Relaxed structures: P4/nmm SnO(001) on I-42d CuGaSe2(110)

6 cells of SnO(001) on 2 of CuGaSe2(110), with [100] along [1-10]; the film is strained by +4.2% and −3.1% in the plane and +0.5% along its normal. The learned potential PET-MAD placed the film on the substrate, for up to three pairs of terminations. DFT then relaxed up to 6 Å on each side of the interface, with the rest of the substrate held and the rest of the film rigid, and the same atoms of each slab alone.

The interface (24 Cu, 24 Ga, 60 O, 48 Se and 60 Sn atoms), relaxed in r2SCAN+rVV10:
216
Lattice="4.6083 6.4309 0 -8.9742 6.4309 0 0 0 60.48" pbc="T T F"
Se -3.401 2.473 7.133
Se -5.584 8.904 7.133
Se -7.938 5.701 7.474
Se -1.146 5.7 7.474
Cu -1.494 3.41 8.078
Ga -5.898 6.819 8.053
Ga 0.893 6.819 8.053
Cu -3.676 9.841 8.078
Cu -6.474 9.459 9.274
Cu 0.317 9.459 9.274
Se 0.098 2.423 9.487
Se -4.485 5.522 9.483
Se 2.306 5.522 9.483
Ga -2.25 6.434 9.472
Ga 4.541 6.435 9.472
Se -2.085 8.853 9.487
Ga -1.067 3.226 11.442
Cu -5.586 6.423 11.428
Cu 1.205 6.423 11.428
Se -5.537 8.832 11.418
Se 1.254 8.832 11.418
Ga -3.25 9.657 11.442
Se -7.863 5.647 11.462
Se -1.071 5.647 11.462
Cu 0 0 13.421
Se 0.021 2.399 13.436
Ga -4.487 3.215 13.421
Ga 2.304 3.215 13.421
Se -4.448 5.639 13.406
Se 2.343 5.639 13.406
Cu -2.183 6.431 13.421
Se -2.161 8.83 13.436
Se -3.356 2.424 15.414
Cu -1.091 3.215 15.399
Se -1.07 5.615 15.384
Ga -5.579 6.431 15.399
Ga 1.213 6.431 15.399
Se -5.539 8.855 15.414
Cu -3.274 9.646 15.399
Se -3.253 12.045 15.384
Ga 0 0 17.377
Se 0.039 2.424 17.362
Cu -4.487 3.215 17.377
Cu 2.304 3.215 17.377
Se -4.466 5.615 17.392
Se 2.326 5.615 17.392
Ga -2.183 6.431 17.377
Se -2.144 8.855 17.362
Se -5.557 8.83 19.34
Se 1.234 8.83 19.34
Ga -1.091 3.215 19.355
Se -7.843 5.639 19.37
Se -1.052 5.639 19.37
Cu -5.579 6.431 19.355
Cu 1.213 6.431 19.355
Ga -3.274 9.646 19.355
Cu 0 0 21.333
Se 0.021 2.399 21.348
Ga -4.487 3.215 21.333
Ga 2.304 3.215 21.333
Se -4.448 5.639 21.317
Se 2.343 5.639 21.317
Cu -2.183 6.431 21.333
Se -2.161 8.83 21.348
Se -3.356 2.424 23.326
Cu -1.091 3.215 23.311
Se -1.07 5.615 23.295
Ga -5.579 6.431 23.311
Ga 1.213 6.431 23.311
Se -5.539 8.855 23.326
Cu -3.274 9.646 23.311
Se -3.253 12.045 23.295
Se 0.124 2.382 25.21
Cu -4.596 3.303 25.185
Se 2.396 5.537 25.247
Ga -2.244 6.471 25.244
Se -2.221 8.895 25.306
Ga -4.316 12.823 25.335
Se -4.532 5.68 25.353
Cu -6.576 9.566 25.401
Se 1.255 8.788 26.992
Ga -1.125 3.237 27.072
Se -1.006 5.637 27.114
Cu 1.259 6.413 27.109
Se -7.864 5.644 27.433
Ga -3.273 9.631 27.388
Cu -5.561 6.376 27.473
Se -5.575 8.803 27.459
Ga -4.329 3.185 28.985
Ga 2.018 3.536 29.109
Cu -2.126 6.319 29.085
Cu 4.264 6.575 29.107
Se -0.211 2.561 29.164
Se -1.961 8.702 29.231
Se -4.325 5.514 29.337
Se 1.991 5.882 29.275
Sn -1.077 5.614 31.372
Sn 1.231 8.806 31.487
Sn -1.846 11.042 31.641
Sn 4.391 6.55 31.678
Sn -4.132 7.788 31.666
Sn 2.054 3.354 31.804
O -2.212 3.955 32.431
O 0.11 7.216 32.457
O 0.446 4.515 32.633
O 2.75 7.724 32.59
O 0.821 1.838 32.738
O 3.117 5.009 32.71
O -2.535 6.646 32.707
O -0.233 9.866 32.676
O -5.244 6.164 32.833
O -2.943 9.361 32.844
O -5.585 8.831 33.102
O -3.299 12.068 33.151
Sn -0.764 2.942 33.743
Sn 1.554 6.157 33.738
Sn -3.671 5.034 33.784
Sn -1.378 8.247 33.8
Sn -6.696 7.183 34.102
Sn -4.372 10.414 34.094
Sn 1.93 3.449 36.432
Sn -1.061 5.593 36.432
Sn 4.235 6.665 36.432
Sn -4.052 7.736 36.432
Sn 1.243 8.808 36.432
Sn -1.748 10.952 36.432
O 0.777 1.84 37.517
O -2.214 3.984 37.517
O 3.082 5.055 37.517
O -5.205 6.127 37.517
O 0.09 7.199 37.517
O -2.901 9.343 37.517
O 0.434 4.52 37.638
O -2.557 6.664 37.638
O 2.738 7.736 37.638
O -5.549 8.807 37.638
O -0.253 9.879 37.638
O -3.245 12.023 37.638
Sn -0.718 2.913 38.723
Sn -3.709 5.057 38.723
Sn 1.587 6.129 38.723
Sn -6.7 7.2 38.723
Sn -1.405 8.272 38.723
Sn -4.396 10.416 38.723
Sn 1.93 3.449 41.227
Sn -1.061 5.593 41.227
Sn 4.235 6.665 41.227
Sn -4.052 7.736 41.227
Sn 1.243 8.808 41.227
Sn -1.748 10.952 41.227
O 0.777 1.84 42.312
O -2.214 3.984 42.312
O 3.082 5.055 42.312
O -5.205 6.127 42.312
O 0.09 7.199 42.312
O -2.901 9.343 42.312
O 0.434 4.52 42.433
O -2.557 6.664 42.433
O 2.738 7.736 42.433
O -5.549 8.807 42.433
O -0.253 9.879 42.433
O -3.245 12.023 42.433
Sn -0.718 2.913 43.518
Sn -3.709 5.057 43.518
Sn 1.587 6.129 43.518
Sn -6.7 7.2 43.518
Sn -1.405 8.272 43.518
Sn -4.396 10.416 43.518
Sn 1.93 3.449 46.022
Sn -1.061 5.593 46.022
Sn 4.235 6.665 46.022
Sn -4.052 7.736 46.022
Sn 1.243 8.808 46.022
Sn -1.748 10.952 46.022
O 0.777 1.84 47.108
O -2.214 3.984 47.108
O 3.082 5.055 47.108
O -5.205 6.127 47.108
O 0.09 7.199 47.108
O -2.901 9.343 47.108
O 0.434 4.52 47.228
O -2.557 6.664 47.228
O 2.738 7.736 47.228
O -5.549 8.807 47.228
O -0.253 9.879 47.228
O -3.245 12.023 47.228
Sn -0.718 2.913 48.313
Sn -3.709 5.057 48.313
Sn 1.587 6.129 48.313
Sn -6.7 7.2 48.313
Sn -1.405 8.272 48.313
Sn -4.396 10.416 48.313
Sn 1.932 3.458 50.948
Sn -1.06 5.602 50.948
Sn 4.236 6.673 50.948
Sn -4.051 7.745 50.948
Sn 1.244 8.817 50.948
Sn -1.747 10.961 50.948
O 0.777 1.85 52.029
O -2.215 3.994 52.029
O 3.081 5.066 52.029
O -5.206 6.138 52.029
O 0.09 7.21 52.029
O -2.902 9.353 52.029
O 0.434 4.529 52.161
O -2.557 6.672 52.161
O 2.739 7.744 52.161
O -5.548 8.816 52.161
O -0.253 9.888 52.161
O -3.244 12.031 52.161
Sn -0.717 2.923 53.248
Sn -3.709 5.066 53.248
Sn 1.587 6.138 53.248
Sn -6.7 7.21 53.248
Sn -1.404 8.282 53.248
Sn -4.396 10.425 53.248

The strained slab of P4/nmm SnO(001) alone (60 O and 60 Sn atoms), relaxed in r2SCAN+rVV10:
120
Lattice="4.6083 6.4309 0 -8.9742 6.4309 0 0 0 35.84" pbc="T T F"
Sn 1.914 3.452 7.103
Sn -1.077 5.596 7.103
Sn 4.218 6.667 7.103
Sn -4.069 7.739 7.103
Sn 1.227 8.811 7.102
Sn -1.764 10.955 7.103
O 0.762 1.843 8.188
O -2.229 3.987 8.188
O 3.066 5.059 8.188
O -5.221 6.131 8.188
O 0.074 7.203 8.188
O -2.916 9.347 8.188
O 0.418 4.523 8.319
O -2.573 6.668 8.319
O 2.722 7.739 8.319
O -5.565 8.81 8.319
O -0.268 9.882 8.319
O -3.26 12.026 8.319
Sn -0.734 2.915 9.4
Sn -3.725 5.06 9.4
Sn 1.57 6.131 9.4
Sn -6.716 7.203 9.4
Sn -1.421 8.275 9.4
Sn -4.412 10.418 9.4
Sn 1.915 3.445 12.002
Sn -1.077 5.589 12.002
Sn 4.219 6.661 12.002
Sn -4.068 7.732 12.002
Sn 1.227 8.804 12.002
Sn -1.764 10.948 12.002
O 0.762 1.836 13.088
O -2.23 3.98 13.088
O 3.066 5.051 13.088
O -5.221 6.123 13.088
O 0.074 7.195 13.088
O -2.917 9.339 13.088
O 0.418 4.516 13.208
O -2.573 6.66 13.208
O 2.722 7.732 13.208
O -5.565 8.803 13.208
O -0.269 9.875 13.208
O -3.26 12.019 13.208
Sn -0.733 2.909 14.293
Sn -3.725 5.053 14.293
Sn 1.571 6.125 14.293
Sn -6.716 7.197 14.293
Sn -1.421 8.268 14.293
Sn -4.412 10.412 14.293
Sn 1.915 3.445 16.797
Sn -1.077 5.589 16.797
Sn 4.219 6.661 16.797
Sn -4.068 7.732 16.797
Sn 1.227 8.804 16.797
Sn -1.764 10.948 16.797
O 0.762 1.836 17.883
O -2.23 3.98 17.883
O 3.066 5.051 17.883
O -5.221 6.123 17.883
O 0.074 7.195 17.883
O -2.917 9.339 17.883
O 0.418 4.516 18.003
O -2.573 6.66 18.003
O 2.722 7.732 18.003
O -5.565 8.803 18.003
O -0.269 9.875 18.003
O -3.26 12.019 18.003
Sn -0.733 2.909 19.088
Sn -3.725 5.053 19.088
Sn 1.571 6.125 19.088
Sn -6.716 7.197 19.088
Sn -1.421 8.268 19.088
Sn -4.412 10.412 19.088
Sn 1.915 3.445 21.592
Sn -1.077 5.589 21.592
Sn 4.219 6.661 21.592
Sn -4.068 7.732 21.592
Sn 1.227 8.804 21.592
Sn -1.764 10.948 21.592
O 0.762 1.836 22.678
O -2.23 3.98 22.678
O 3.066 5.051 22.678
O -5.221 6.123 22.678
O 0.074 7.195 22.678
O -2.917 9.339 22.678
O 0.418 4.516 22.798
O -2.573 6.66 22.798
O 2.722 7.732 22.798
O -5.565 8.803 22.798
O -0.269 9.875 22.798
O -3.26 12.019 22.798
Sn -0.733 2.909 23.883
Sn -3.725 5.053 23.883
Sn 1.571 6.125 23.883
Sn -6.716 7.197 23.883
Sn -1.421 8.268 23.883
Sn -4.412 10.412 23.883
Sn 1.916 3.454 26.518
Sn -1.076 5.598 26.518
Sn 4.22 6.67 26.518
Sn -4.067 7.741 26.518
Sn 1.228 8.813 26.518
Sn -1.763 10.957 26.518
O 0.761 1.847 27.599
O -2.23 3.99 27.599
O 3.065 5.062 27.599
O -5.222 6.134 27.599
O 0.074 7.206 27.599
O -2.918 9.349 27.599
O 0.419 4.525 27.731
O -2.573 6.668 27.731
O 2.723 7.74 27.731
O -5.564 8.812 27.731
O -0.268 9.884 27.731
O -3.26 12.027 27.731
Sn -0.733 2.919 28.818
Sn -3.724 5.062 28.818
Sn 1.571 6.134 28.818
Sn -6.716 7.206 28.818
Sn -1.42 8.278 28.818
Sn -4.412 10.421 28.818
